Relaxed crystal structures

Y2Ge2O7 (P41212), relaxed in HSE06:
{"group": "P4_12_12", "cell": {"a": 6.81, "c": 12.402}, "sites": [["Y", "8b", 0.8755, 0.3535, 0.1346], ["Ge", "8b", 0.9013, 0.1517, 0.6193], ["O", "4a", 0.3069, 0.3069, 0], ["O", "8b", 0.0777, 0.968, 0.6228], ["O", "8b", 0.0628, 0.3374, 0.5713], ["O", "8b", 0.6847, 0.1421, 0.5454]]}

Y2Si2O7 (P41212), relaxed in HSE06:
{"group": "P4_12_12", "cell": {"a": 6.643, "c": 12.112}, "sites": [["Y", "8b", 0.8776, 0.3499, 0.1328], ["Si", "8b", 0.9034, 0.1539, 0.6235], ["O", "4a", 0.3169, 0.3169, 0], ["O", "8b", 0.0683, 0.975, 0.6268], ["O", "8b", 0.0526, 0.3341, 0.5755], ["O", "8b", 0.7, 0.1381, 0.5501]]}

Y2TeO6 (P321), relaxed in HSE06:
{"group": "P321", "cell": {"a": 9.065, "c": 5.166}, "sites": [["Y", "3e", 0.6198, 0, 0], ["Y", "3f", 0.2831, 0, 0.5], ["Te", "1a", 0, 0, 0], ["Te", "2d", "1/3", "2/3", 0.4995], ["O", "6g", 0.0789, 0.8798, 0.7906], ["O", "6g", 0.4552, 0.5895, 0.7113], ["O", "6g", 0.2257, 0.7599, 0.2868]]}
